Relaxed point defects in LiInMg3Te5 (P1)

Each is one defect in a periodic cell, named by the atoms that it adds and removes. Nearby atoms may have rearranged, and its site needn't be the most stable one. Unless it was free, the lattice is the bulk crystal's, which may come from another functional.

One Te vacancy (In5Li5Mg15Te24, charge +2), relaxed in r2SCAN+rVV10:
49
Lattice="6.427 -7.1788 7.1583 6.4212 -7.2044 -7.1778 9.6383 7.1949 0.0176" pbc="T T T"
Mg 9.273 -3.711 -5.974
Te 14.465 0.699 -5.064
Mg 12.862 -1.356 -4.255
Mg 9.225 -9.208 -4.163
Te 14.543 -3.53 -3.619
Te 8.012 -3.619 -3.545
Mg 6.312 -5.802 -2.922
Mg 9.538 1.402 -2.904
Mg 13.295 -5.568 -2.306
Te 14.509 -7.984 -2.193
Te 8.08 -7.829 -2.127
Te 4.762 -0.687 -2.121
Te 11.266 -0.645 -2.118
In 3.252 -2.936 -1.457
In 12.804 -10.071 -1.413
In 9.722 -2.822 -1.416
In 16.129 -2.809 -1.341
Te 4.805 -5.105 -0.704
Te 11.195 -5.085 -0.674
Te 17.659 -5.045 -0.71
Te 7.988 2.107 -0.676
Li 6.581 -0.134 -0.248
Li 9.639 -7.233 0.033
Li 16.072 -7.176 -0.038
Li 22.398 -7.167 0.006
Li 12.821 0.001 0.032
Te 11.201 5.117 0.635
Te 11.222 -9.32 0.732
Te 17.757 -9.237 0.686
Te 8.052 -2.152 0.725
Te 14.407 -2.125 0.719
Mg 6.538 -4.392 1.338
Mg 19.316 -4.349 1.426
Mg 9.718 2.854 1.354
Mg 12.916 -4.365 1.453
Te 8.056 -6.523 2.083
Te 14.482 -6.535 2.067
Te 11.288 0.761 2.121
Mg 9.73 -1.373 2.797
Mg 16.076 -1.411 2.835
Mg 12.826 -8.563 2.892
Te 4.878 -3.685 3.53
Te 11.243 -3.605 3.568
Te 17.644 -3.624 3.566
Mg 9.555 -5.754 4.228
Mg 12.805 1.356 4.314
Te 14.509 -0.707 5.021
In 12.913 -2.867 5.703
Te 7.981 -5.075 6.437

One Te vacancy (In5Li5Mg15Te24, charge -2), relaxed in r2SCAN+rVV10:
49
Lattice="6.427 -7.1788 7.1583 6.4212 -7.2044 -7.1778 9.6383 7.1949 0.0176" pbc="T T T"
Mg 10.252 -3.77 -5.559
Te 11.245 -6.425 -5.103
Te 14.241 0.451 -5.048
Mg 12.271 -1.704 -4.533
Mg 9.676 -8.543 -4.349
Te 7.999 -3.727 -3.624
Te 14.371 -3.565 -3.641
Mg 6.235 -5.904 -2.977
Mg 12.849 -5.823 -2.964
Mg 9.417 1.44 -2.756
Te 8.012 -7.932 -2.176
Te 4.826 -0.702 -2.164
Te 14.586 -7.896 -2.146
Te 11.163 -0.677 -2.086
In 16.071 -2.972 -1.461
In 13.01 -10.09 -1.4
In 3.227 -2.873 -1.416
In 9.612 -2.909 -1.431
Te 11.239 -5.127 -0.778
Te 17.687 -5.159 -0.704
Te 4.787 -5.1 -0.703
Te 7.832 2.384 -0.707
Te 14.76 -12.068 -0.51
Li 12.901 -14.211 0.017
Li 9.61 -7.228 -0.022
Li 6.443 0.118 -0.02
Li 16.299 -7.506 0.068
Li 12.787 -0.05 0.056
Te 11.249 -9.377 0.688
Te 14.468 -2.186 0.714
Te 7.974 -2.107 0.7
Te 11.228 5.078 0.737
Mg 6.503 -4.363 1.399
Mg 12.927 -4.445 1.358
Mg 19.347 -4.423 1.424
Mg 9.596 2.841 1.358
Te 14.56 -6.584 2.072
Te 8.077 -6.5 2.111
Te 11.237 0.757 2.161
Mg 9.73 -1.488 2.799
Mg 12.889 -8.646 2.853
Mg 16.064 -1.386 2.887
Te 11.312 -3.659 3.452
Te 17.654 -3.644 3.575
Te 4.883 -3.543 3.579
Mg 9.606 -5.688 4.279
Mg 12.906 1.413 4.278
Te 14.609 -0.58 5.044
In 12.347 -2.354 6.103

One Te vacancy (In5Li5Mg15Te24, charge +1, atomic moments summing to 0.6 μB), relaxed in r2SCAN+rVV10:
49
Lattice="6.427 -7.1788 7.1583 6.4212 -7.2044 -7.1778 9.6383 7.1949 0.0176" pbc="T T T"
Mg 9.348 -3.714 -5.935
Te 14.461 0.713 -5.105
Mg 9.147 -9.191 -4.284
Mg 12.886 -1.337 -4.247
Te 14.565 -3.508 -3.624
Te 8.042 -3.571 -3.528
Mg 6.356 -5.773 -3.004
Mg 9.521 1.397 -2.868
Mg 13.38 -5.569 -2.271
Te 8.118 -7.795 -2.181
Te 14.567 -7.955 -2.112
Te 4.768 -0.706 -2.065
Te 11.268 -0.646 -2.114
In 3.23 -2.951 -1.475
In 12.788 -10.199 -1.39
In 9.736 -2.828 -1.373
In 16.179 -2.779 -1.362
Te 4.814 -5.126 -0.8
Te 11.233 -5.086 -0.673
Te 17.71 -5.008 -0.727
Te 7.919 2.076 -0.672
Li 6.522 -0.157 -0.148
Li 22.392 -7.164 -0.044
Li 16.109 -7.115 -0.016
Li 12.857 0 0.007
Li 9.642 -7.229 0.054
Te 11.076 5.039 0.551
Te 17.788 -9.19 0.691
Te 14.44 -2.12 0.705
Te 11.197 -9.273 0.847
Te 8.044 -2.177 0.751
Mg 6.459 -4.401 1.306
Mg 9.681 2.773 1.346
Mg 19.333 -4.291 1.442
Mg 12.931 -4.351 1.462
Te 8.05 -6.474 2.105
Te 14.487 -6.518 2.095
Te 11.26 0.681 2.058
Mg 16.092 -1.383 2.832
Mg 12.811 -8.541 2.932
Mg 9.676 -1.378 2.87
Te 4.747 -3.674 3.365
Te 11.235 -3.618 3.568
Te 17.606 -3.634 3.562
Mg 12.771 1.392 4.221
Mg 9.555 -5.771 4.289
Te 14.469 -0.682 4.977
In 12.902 -2.853 5.695
Te 8.157 -5.224 6.598

One Mg vacancy (In5Li5Mg14Te25, charge -2), relaxed in r2SCAN+rVV10:
49
Lattice="6.427 -7.1788 7.1583 6.4212 -7.2044 -7.1778 9.6383 7.1949 0.0176" pbc="T T T"
Li 15.921 0.047 -7.03
Te 11.403 -2.115 -6.276
Mg 9.763 -4.244 -5.765
Te 11.242 -6.484 -5.033
Te 14.313 0.57 -4.94
Mg 9.615 -8.575 -4.313
Te 8.033 -3.632 -3.579
Te 14.362 -3.466 -3.637
Mg 6.302 -5.81 -2.993
Mg 12.841 -5.675 -2.913
Mg 9.648 1.316 -2.845
Te 11.369 -0.768 -2.385
Te 8.013 -7.9 -2.141
Te 14.485 -7.848 -2.135
Te 4.821 -0.703 -2.146
In 16.044 -2.947 -1.505
In 12.902 -10.04 -1.421
In 3.216 -2.887 -1.397
In 9.748 -2.747 -1.441
Te 4.806 -5.076 -0.697
Te 17.67 -5.071 -0.662
Te 11.221 -5.049 -0.699
Te 8.049 2.116 -0.698
Li 12.725 -0.035 -0.119
Li 9.592 -7.169 -0.016
Li 6.395 0.03 0.028
Li 16.126 -7.302 0.068
Te 11.229 -9.295 0.698
Te 8.023 -2.109 0.713
Te 14.443 -2.113 0.682
Te 11.198 5.076 0.739
Mg 6.486 -4.327 1.397
Mg 12.918 -4.329 1.401
Mg 19.433 -4.406 1.45
Mg 9.618 2.858 1.517
Te 8.025 -6.49 2.127
Te 14.474 -6.471 2.127
Te 11.27 0.717 2.108
Mg 12.891 -8.602 2.844
Mg 9.653 -1.384 2.861
Mg 16.039 -1.42 2.856
Te 4.814 -3.597 3.574
Te 11.248 -3.602 3.577
Te 17.67 -3.602 3.563
Mg 9.565 -5.76 4.286
Mg 12.781 1.39 4.315
Te 14.469 -0.707 5.04
In 12.822 -2.857 5.865
Te 8.025 -5.046 6.502

One Mg vacancy (In5Li5Mg14Te25, charge -1, atomic moments summing to 0.6 μB), relaxed in r2SCAN+rVV10:
49
Lattice="6.427 -7.1788 7.1583 6.4212 -7.2044 -7.1778 9.6383 7.1949 0.0176" pbc="T T T"
Li 15.949 -0.044 -7.09
Te 11.379 -2.098 -6.28
Mg 9.774 -4.282 -5.74
Te 11.274 -6.487 -5.025
Te 14.332 0.606 -4.965
Mg 9.641 -8.575 -4.311
Te 14.368 -3.452 -3.656
Te 8.008 -3.651 -3.598
Mg 6.31 -5.827 -2.894
Mg 12.867 -5.682 -2.905
Mg 9.598 1.353 -2.866
Te 11.353 -0.725 -2.39
Te 8.026 -7.907 -2.14
Te 14.505 -7.859 -2.131
Te 4.819 -0.696 -2.136
In 16.032 -2.933 -1.504
In 9.753 -2.792 -1.477
In 12.904 -10.037 -1.417
In 3.216 -2.871 -1.4
Te 4.782 -5.07 -0.676
Te 11.234 -5.052 -0.705
Te 17.656 -5.077 -0.704
Te 8.048 2.115 -0.682
Li 12.76 -0.04 -0.101
Li 9.599 -7.175 -0.006
Li 6.399 0.022 0.023
Li 16.108 -7.253 0.068
Te 11.218 -9.321 0.708
Te 8.06 -2.098 0.679
Te 14.438 -2.117 0.682
Te 11.214 5.061 0.756
Mg 19.329 -4.364 1.429
Mg 6.513 -4.313 1.388
Mg 12.903 -4.32 1.418
Mg 9.639 2.846 1.517
Te 8.035 -6.48 2.131
Te 14.456 -6.477 2.114
Te 11.278 0.705 2.095
Mg 12.869 -8.597 2.849
Mg 16.039 -1.399 2.842
Mg 9.669 -1.392 2.86
Te 4.837 -3.594 3.568
Te 11.242 -3.614 3.606
Te 17.648 -3.595 3.577
Mg 9.544 -5.766 4.316
Mg 12.793 1.404 4.283
Te 14.459 -0.706 5.032
In 12.839 -2.864 5.863
Te 8.001 -5.057 6.552

One In vacancy (In4Li5Mg15Te25, charge -3), relaxed in r2SCAN+rVV10:
49
Lattice="6.427 -7.1788 7.1583 6.4212 -7.2044 -7.1778 9.6383 7.1949 0.0176" pbc="T T T"
Li 16.013 -0.039 -7.094
Mg 9.723 -4.355 -5.747
Te 11.256 -6.528 -5.077
Te 14.466 0.708 -4.99
Mg 12.973 -1.532 -4.301
Mg 9.551 -8.525 -4.169
Te 8.034 -3.602 -3.595
Te 14.54 -3.58 -3.453
Mg 12.837 -5.645 -2.974
Mg 6.494 -5.926 -2.862
Mg 9.594 1.425 -2.929
Te 4.817 -0.718 -2.15
Te 11.281 -0.677 -2.167
Te 7.933 -8.044 -2.097
Te 14.449 -7.858 -2.15
In 12.847 -10.037 -1.447
In 3.212 -2.922 -1.4
In 9.729 -2.875 -1.421
Te 4.83 -5.088 -0.712
Te 11.26 -5.076 -0.681
Te 17.538 -4.896 -0.741
Te 8.051 2.129 -0.698
Li 9.524 -7.201 -0.122
Li 16.129 -7.053 -0.026
Li 6.411 0.009 -0.01
Li 12.887 -0.108 0.095
Te 14.565 -2.139 0.566
Te 11.204 -9.335 0.705
Te 17.648 -9.294 0.708
Te 8.041 -2.127 0.71
Te 11.245 5.048 0.765
Mg 19.255 -4.453 1.263
Mg 6.478 -4.354 1.423
Mg 13.016 -4.156 1.361
Mg 9.596 2.882 1.569
Te 8.04 -6.497 2.136
Te 14.432 -6.456 2.098
Te 11.268 0.74 2.134
Mg 15.937 -1.422 2.741
Mg 12.853 -8.579 2.812
Mg 9.667 -1.356 2.873
Te 17.681 -3.577 3.536
Te 4.793 -3.614 3.56
Te 11.244 -3.605 3.575
Mg 9.562 -5.772 4.288
Mg 12.673 1.429 4.453
Te 14.489 -0.669 5.038
In 12.896 -2.841 5.767
Te 8.004 -5.047 6.489

One In vacancy (In4Li5Mg15Te25, charge -2, atomic moments summing to 0.5 μB), relaxed in r2SCAN+rVV10:
49
Lattice="6.427 -7.1788 7.1583 6.4212 -7.2044 -7.1778 9.6383 7.1949 0.0176" pbc="T T T"
Mg 9.726 -4.336 -5.75
Te 11.242 -6.508 -5.058
Te 14.43 0.732 -5.023
Mg 13.009 -1.549 -4.297
Mg 9.519 -8.501 -4.196
Te 8.04 -3.605 -3.596
Te 14.598 -3.615 -3.476
Mg 12.848 -5.652 -2.973
Mg 6.462 -5.882 -2.895
Mg 9.617 1.385 -2.894
Te 14.458 -7.865 -2.172
Te 11.317 -0.719 -2.154
Te 7.899 -8.01 -2.108
Te 4.81 -0.715 -2.134
In 12.856 -10.036 -1.444
In 3.216 -2.903 -1.363
In 9.717 -2.887 -1.412
Te 4.836 -5.082 -0.715
Te 11.261 -5.09 -0.69
Te 8.032 2.127 -0.714
Te 17.453 -4.907 -0.626
Li 9.503 -7.194 -0.087
Li 22.423 -7.188 0.022
Li 16.037 -7.133 0.004
Li 12.995 -0.165 0.035
Li 6.383 0.019 0.01
Te 14.756 -2.306 0.542
Te 11.201 -9.299 0.693
Te 17.674 -9.283 0.711
Te 8.03 -2.113 0.704
Te 11.207 5.067 0.76
Mg 13.043 -4.27 1.345
Mg 6.468 -4.331 1.423
Mg 19.251 -4.344 1.368
Mg 9.614 2.847 1.508
Te 8.027 -6.477 2.137
Te 14.455 -6.514 2.138
Te 11.306 0.702 2.081
Mg 12.836 -8.606 2.841
Mg 15.969 -1.393 2.812
Mg 9.675 -1.373 2.853
Te 11.283 -3.606 3.528
Te 4.77 -3.571 3.563
Te 17.654 -3.567 3.603
Mg 9.58 -5.759 4.274
Mg 12.598 1.548 4.39
Te 14.396 -0.593 5.014
In 12.893 -2.837 5.751
Te 8.02 -5.034 6.478

One interstitial Te atom (In5Li5Mg15Te26, charge -2), relaxed in r2SCAN+rVV10:
51
Lattice="6.427 -7.1788 7.1583 6.4212 -7.2044 -7.1778 9.6383 7.1949 0.0176" pbc="T T T"
Mg 9.674 -4.347 -5.64
Te 14.616 0.417 -5.394
Te 11.273 -6.498 -5.029
Mg 12.878 -1.456 -4.371
Mg 9.608 -8.542 -4.212
Te 14.458 -3.708 -3.651
Te 7.829 -3.839 -3.554
Mg 9.803 1.72 -3.193
Mg 5.942 -5.931 -2.829
Mg 12.789 -5.826 -2.843
Te 12.815 2.029 -2.718
Te 10.973 -0.893 -2.371
Te 7.903 -7.903 -2.099
Te 14.512 -7.922 -2.147
Te 4.976 -0.813 -1.948
In 9.574 -3.071 -1.455
In 16.024 -2.952 -1.365
In 12.888 -10.033 -1.218
In 3.711 -3.137 -0.948
Te 8.193 2.198 -0.853
Te 11.152 -5.251 -0.664
Te 17.65 -5.119 -0.717
Li 12.735 0.328 -0.449
Li 16.036 -7.222 0.021
Te 5.449 -5.135 -0.018
Li 9.48 -7.321 0.114
Li 6.548 0.155 0.055
Te 13.996 -2.018 0.315
Te 17.672 -9.376 0.641
Te 8.211 -1.932 0.747
Te 11.353 5.047 0.76
Te 11.166 -9.408 0.867
Mg 12.906 -4.368 1.359
Mg 9.732 2.862 1.37
Mg 19.202 -4.467 1.633
Mg 6.946 -4.052 1.916
Te 11.379 0.758 2
Te 14.418 -6.536 2.091
Te 8.23 -6.39 2.349
Mg 15.62 -0.897 2.32
Te 17.045 -3.086 2.808
Mg 12.871 -8.647 2.939
Mg 9.835 -1.337 2.893
Te 11.292 -3.653 3.585
Te 4.869 -3.48 3.73
Mg 12.755 1.541 4.242
Mg 9.746 -5.876 4.512
Te 14.423 -0.567 4.85
In 12.985 -2.808 5.693
Te 8.064 -5.052 6.561
Li 16.205 -0.152 6.862

One interstitial Te atom (In5Li5Mg15Te26, charge -1, atomic moments summing to 0.6 μB), loosely relaxed in r2SCAN+rVV10:
51
Lattice="6.427 -7.1788 7.1583 6.4212 -7.2044 -7.1778 9.6383 7.1949 0.0176" pbc="T T T"
Mg 9.683 -4.349 -5.651
Te 14.578 0.453 -5.272
Te 11.286 -6.483 -5.012
Mg 12.883 -1.509 -4.389
Mg 9.639 -8.504 -4.132
Te 14.481 -3.705 -3.643
Te 7.885 -3.781 -3.544
Mg 9.61 1.44 -3.109
Mg 5.95 -5.793 -2.832
Mg 12.809 -5.817 -2.837
Te 12.661 2.504 -2.76
Te 11.1 -0.855 -2.329
Te 14.51 -7.926 -2.146
Te 7.894 -7.823 -2.081
Te 5.043 -0.69 -1.92
In 9.626 -3.017 -1.438
In 16.07 -2.914 -1.397
In 12.893 -10.044 -1.265
Te 17.664 -5.159 -0.887
In 3.727 -2.897 -0.842
Te 8.191 2.21 -0.79
Te 11.199 -5.19 -0.657
Li 12.75 0.362 -0.434
Te 5.318 -5.103 -0.124
Li 16.032 -7.2 0.007
Li 9.53 -7.272 0.057
Li 6.598 0.168 0.132
Te 14.124 -1.981 0.412
Te 17.651 -9.356 0.643
Te 11.115 -9.425 0.785
Te 8.175 -2.006 0.752
Te 11.334 5.114 0.87
Mg 19.254 -4.54 1.416
Mg 12.965 -4.359 1.373
Mg 9.782 2.864 1.4
Mg 6.937 -4.192 1.847
Te 11.375 0.7 1.941
Te 14.319 -6.66 2.049
Te 8.253 -6.519 2.338
Te 16.816 -3.535 2.548
Mg 15.748 -1.047 2.559
Mg 12.756 -8.721 2.921
Mg 9.804 -1.352 2.887
Te 11.306 -3.641 3.57
Te 4.899 -3.502 3.668
Mg 12.821 1.493 4.119
Mg 9.74 -5.827 4.506
Te 14.449 -0.6 4.958
In 12.949 -2.836 5.718
Te 8.05 -5.052 6.561
Li 6.54 -7.29 6.981

One interstitial Mg atom (In5Li5Mg16Te25, charge +1, atomic moments summing to 0.5 μB), loosely relaxed in r2SCAN+rVV10:
51
Lattice="6.427 -7.1788 7.1583 6.4212 -7.2044 -7.1778 9.6383 7.1949 0.0176" pbc="T T T"
Mg 9.903 -4.113 -5.767
Mg 7.982 -6.529 -5.094
Te 11.135 -6.527 -5.091
Te 14.644 0.758 -5.012
Mg 12.974 -1.409 -4.291
Mg 9.836 -8.853 -4.242
Te 14.404 -3.658 -3.575
Te 8.041 -3.559 -3.633
Mg 12.717 -5.772 -2.899
Mg 9.551 1.41 -2.896
Mg 6.27 -5.615 -2.671
Te 8.027 -7.75 -2.439
Te 14.416 -7.899 -2.185
Te 11.277 -0.657 -2.193
Te 4.861 -0.685 -2.119
In 3.236 -2.82 -1.425
In 9.736 -2.833 -1.412
In 12.895 -10.054 -1.331
In 16.166 -2.909 -1.296
Te 11.191 -5.071 -0.686
Te 8.031 2.119 -0.676
Te 17.748 -5.256 -0.596
Te 4.699 -5.032 -0.538
Li 9.532 -7.169 -0.161
Li 15.955 -7.185 -0.015
Li 6.405 0.016 0.02
Li 12.736 -0.028 0.048
Te 11.177 -9.247 0.685
Te 17.774 -9.151 0.661
Te 8.026 -2.114 0.68
Te 14.303 -2.102 0.774
Te 11.244 5.143 0.79
Mg 6.582 -4.369 1.43
Mg 12.867 -4.325 1.439
Mg 19.382 -4.332 1.394
Mg 9.627 2.883 1.48
Te 8.09 -6.556 2.075
Te 14.443 -6.465 2.107
Te 11.209 0.75 2.131
Mg 12.831 -8.538 2.815
Mg 16.078 -1.464 2.756
Mg 9.645 -1.384 2.842
Te 11.174 -3.622 3.605
Te 17.71 -3.631 3.576
Te 4.935 -3.788 3.66
Mg 9.57 -5.828 4.264
Mg 12.731 1.328 4.329
Te 14.477 -0.755 4.903
In 12.907 -2.895 5.71
Te 8.09 -5.079 6.602
Li 15.889 -0.044 6.973

One interstitial In atom (In6Li5Mg15Te25, charge +3), loosely relaxed in r2SCAN+rVV10:
51
Lattice="6.427 -7.1788 7.1583 6.4212 -7.2044 -7.1778 9.6383 7.1949 0.0176" pbc="T T T"
Mg 9.892 -4.278 -5.788
Te 11.238 -6.499 -5.067
Te 14.406 0.723 -4.926
Mg 9.609 -8.581 -4.366
Mg 12.761 -1.669 -4.288
Te 8.071 -3.65 -3.57
Te 14.532 -3.63 -3.607
Mg 12.789 -5.727 -2.957
Mg 9.495 1.416 -2.843
Mg 6.38 -5.863 -2.637
Te 14.499 -7.784 -2.192
Te 11.275 -0.664 -2.192
Te 8.092 -7.949 -2.123
Te 4.853 -0.749 -2.068
In 12.878 -9.924 -1.737
In 3.202 -2.889 -1.393
In 16.073 -2.875 -1.358
In 9.924 -2.798 -1.101
Te 11.299 -5.133 -0.667
Te 17.607 -5.107 -0.736
Te 4.739 -5.071 -0.618
Te 7.987 2.113 -0.644
Li 15.977 -7.159 0.001
Li 9.478 -7.048 0.014
Li 6.394 0.036 0.039
Li 12.809 -0.016 0
Te 17.666 -9.195 0.631
Te 11.298 -9.429 0.693
Te 7.993 -2.1 0.714
Te 14.409 -2.091 0.711
Te 11.197 5.111 0.716
In 12.885 -11.629 1.427
Mg 6.508 -4.351 1.398
Mg 19.06 -4.358 1.44
Mg 9.737 2.85 1.384
Mg 12.946 -4.313 1.463
Te 14.484 -6.477 2.105
Te 11.267 0.703 2.066
Te 8.006 -6.508 2.161
Mg 9.668 -1.361 2.834
Mg 16.012 -1.407 2.866
Mg 12.916 -8.488 2.968
Te 4.75 -3.619 3.477
Te 11.233 -3.576 3.585
Te 17.594 -3.596 3.634
Mg 9.778 -5.884 4.086
Mg 12.734 1.393 4.252
Te 14.436 -0.655 5.011
In 12.927 -2.867 5.743
Te 8.047 -4.95 6.386
Li 15.993 -0.085 7.098

Te in place of one Li atom (In5Li4Mg15Te26, charge -1), loosely relaxed in r2SCAN+rVV10:
50
Lattice="6.427 -7.1788 7.1583 6.4212 -7.2044 -7.1778 9.6383 7.1949 0.0176" pbc="T T T"
Mg 9.703 -4.382 -5.823
Te 15.47 -0.29 -5.487
Te 11.235 -6.551 -5.068
Mg 13.062 -1.486 -4.478
Te 13.507 1.378 -4.38
Mg 9.627 -8.648 -4.301
Te 14.416 -3.815 -3.622
Te 8.024 -3.721 -3.634
Mg 6.396 -6.003 -3.068
Mg 12.738 -5.929 -2.862
Mg 9.681 1.384 -2.937
Te 11.292 -0.841 -2.282
Te 14.537 -7.944 -2.186
Te 4.855 -0.742 -2.17
Te 8.104 -7.991 -2.043
In 13.003 -10.16 -1.458
In 3.336 -2.983 -1.474
In 16.03 -2.935 -1.491
In 9.669 -2.923 -1.443
Te 17.627 -5.099 -0.792
Te 8.054 2.109 -0.764
Te 4.946 -5.147 -0.705
Te 11.209 -5.131 -0.679
Li 12.828 -0.027 -0.124
Li 16.075 -7.241 0.001
Li 6.398 0.025 -0.018
Li 9.594 -7.175 0.068
Te 17.706 -9.36 0.642
Te 11.358 -9.18 0.612
Te 14.41 -2.16 0.664
Te 8.02 -2.098 0.667
Te 11.352 4.917 0.704
Mg 19.056 -3.83 1.179
Mg 12.921 -4.399 1.406
Mg 6.512 -4.307 1.416
Mg 9.71 2.785 1.383
Te 11.295 0.635 2.03
Te 8.053 -6.453 2.14
Te 14.518 -6.522 2.1
Mg 9.689 -1.447 2.798
Mg 15.898 -1.221 2.845
Mg 12.919 -8.642 2.856
Te 11.246 -3.671 3.553
Te 4.851 -3.616 3.574
Te 17.511 -3.398 3.584
Mg 12.802 1.382 4.201
Mg 9.549 -5.807 4.356
Te 14.489 -0.603 5.107
In 12.951 -2.826 5.669
Te 7.954 -5.2 6.521

Te in place of one Li atom (In5Li4Mg15Te26, charge -3), relaxed in r2SCAN+rVV10:
50
Lattice="6.427 -7.1788 7.1583 6.4212 -7.2044 -7.1778 9.6383 7.1949 0.0176" pbc="T T T"
Mg 9.742 -4.35 -5.791
Te 15.607 -0.52 -5.442
Te 11.181 -6.605 -5.078
Mg 9.492 -8.778 -4.586
Mg 13.153 -1.217 -4.381
Te 13.679 1.773 -3.904
Te 8.061 -3.761 -3.609
Te 14.284 -3.776 -3.571
Mg 6.552 -6.222 -3.058
Mg 9.572 1.572 -3.029
Mg 12.683 -5.96 -2.865
Te 11.245 -0.635 -2.296
Te 14.503 -7.962 -2.184
Te 8.255 -8.252 -2.107
Te 4.928 -0.951 -2.129
In 3.553 -3.601 -1.696
In 12.95 -10.19 -1.456
In 9.719 -2.826 -1.499
In 15.965 -2.989 -1.444
Te 11.146 -5.119 -0.697
Te 17.608 -5.139 -0.721
Te 8.009 2.183 -0.738
Te 5.437 -5.534 -0.472
Li 12.791 0.174 -0.099
Li 16.049 -7.285 0.01
Li 6.391 0.013 -0.045
Li 9.55 -7.206 0.053
Te 11.476 4.833 0.249
Te 14.157 -2.15 0.54
Te 11.301 -9.247 0.616
Te 17.766 -9.305 0.741
Te 8.103 -2.053 0.678
Mg 12.86 -4.438 1.424
Mg 18.921 -3.853 1.363
Mg 9.607 3.172 1.377
Mg 6.772 -4.343 1.521
Te 11.154 0.865 2.033
Te 14.44 -6.58 2.065
Te 8.21 -6.519 2.288
Mg 15.679 -1.058 2.632
Mg 9.739 -1.36 2.81
Mg 12.886 -8.717 2.852
Te 17.108 -3.223 3.348
Te 4.888 -3.622 3.494
Te 11.224 -3.646 3.603
Mg 12.727 1.482 4.194
Mg 9.699 -5.969 4.502
Te 14.427 -0.486 5.044
In 12.951 -2.735 5.69
Te 7.99 -5.176 6.556

Te in place of one Li atom (In5Li4Mg15Te26, charge -2, atomic moments summing to 0.6 μB), relaxed in r2SCAN+rVV10:
50
Lattice="6.427 -7.1788 7.1583 6.4212 -7.2044 -7.1778 9.6383 7.1949 0.0176" pbc="T T T"
Mg 9.731 -4.348 -5.803
Te 15.55 -0.211 -5.407
Te 11.205 -6.572 -5.083
Mg 9.547 -8.701 -4.439
Mg 13.139 -1.303 -4.445
Te 13.598 1.613 -4.09
Te 14.391 -3.757 -3.643
Te 8.049 -3.733 -3.613
Mg 9.607 1.439 -3.031
Mg 6.502 -6.055 -2.927
Mg 12.734 -5.905 -2.903
Te 11.272 -0.745 -2.31
Te 14.521 -7.934 -2.204
Te 4.83 -0.904 -2.124
Te 8.198 -8.117 -2.045
In 3.296 -3.368 -1.635
In 12.969 -10.143 -1.454
In 16.014 -2.964 -1.476
In 9.705 -2.877 -1.47
Te 17.604 -5.147 -0.776
Te 8.042 2.096 -0.773
Te 11.197 -5.128 -0.711
Te 5.185 -5.35 -0.5
Li 12.801 0.039 -0.146
Li 16.062 -7.295 -0.012
Li 6.371 -0.009 -0.047
Li 9.605 -7.194 0.075
Te 11.249 5.003 0.541
Te 11.316 -9.239 0.629
Te 14.282 -2.164 0.581
Te 17.775 -9.328 0.691
Te 8.078 -2.072 0.677
Mg 18.971 -3.874 1.249
Mg 12.905 -4.437 1.398
Mg 9.705 2.873 1.358
Mg 6.671 -4.315 1.506
Te 11.285 0.706 2.038
Te 14.448 -6.606 2.053
Te 8.15 -6.488 2.213
Mg 15.755 -1.101 2.724
Mg 9.731 -1.423 2.809
Mg 12.857 -8.698 2.892
Te 17.208 -3.327 3.367
Te 4.864 -3.603 3.539
Te 11.269 -3.667 3.573
Mg 12.8 1.421 4.216
Mg 9.66 -5.895 4.423
Te 14.496 -0.547 5.11
In 12.987 -2.8 5.679
Te 8.005 -5.139 6.513

Te in place of one Mg atom (In5Li5Mg14Te26, charge +1, atomic moments summing to 0.6 μB), relaxed in r2SCAN+rVV10:
50
Lattice="6.427 -7.1788 7.1583 6.4212 -7.2044 -7.1778 9.6383 7.1949 0.0176" pbc="T T T"
Li 15.915 -0.106 -7.091
Te 10.006 -4.477 -6.191
Te 11.438 -6.685 -4.951
Te 14.458 0.703 -4.998
Mg 9.541 -8.645 -4.303
Mg 12.928 -1.399 -4.162
Te 14.504 -3.629 -3.579
Te 7.986 -3.632 -3.546
Mg 9.567 1.401 -2.874
Mg 6.324 -5.796 -2.835
Mg 12.842 -5.708 -2.738
Te 8.03 -7.887 -2.126
Te 14.462 -7.896 -2.141
Te 4.799 -0.689 -2.126
Te 11.226 -0.703 -2.107
In 12.761 -9.97 -1.421
In 3.232 -2.884 -1.417
In 9.635 -2.874 -1.387
In 16.123 -2.893 -1.366
Te 4.766 -5.074 -0.655
Te 17.663 -5.107 -0.666
Te 8.02 2.123 -0.665
Te 11.195 -5.061 -0.637
Li 6.43 -0.014 -0.064
Li 9.6 -7.191 -0.014
Li 15.945 -7.14 0.021
Li 12.798 -0.023 0.022
Te 11.183 -9.292 0.747
Te 17.848 -9.091 0.653
Te 7.995 -2.1 0.732
Te 14.437 -2.118 0.711
Te 11.208 5.093 0.709
Mg 6.473 -4.319 1.413
Mg 12.907 -4.322 1.44
Mg 19.323 -4.347 1.442
Mg 9.731 2.847 1.423
Te 8.039 -6.467 2.054
Te 14.443 -6.48 2.141
Te 11.268 0.7 2.132
Mg 16.11 -1.391 2.805
Mg 12.851 -8.586 2.872
Mg 9.648 -1.385 2.852
Te 4.784 -3.588 3.558
Te 11.234 -3.59 3.601
Te 17.653 -3.605 3.581
Mg 9.574 -5.791 4.201
Mg 12.774 1.424 4.293
Te 14.532 -0.634 4.972
In 13.007 -2.834 5.663
Te 7.774 -5.148 6.273
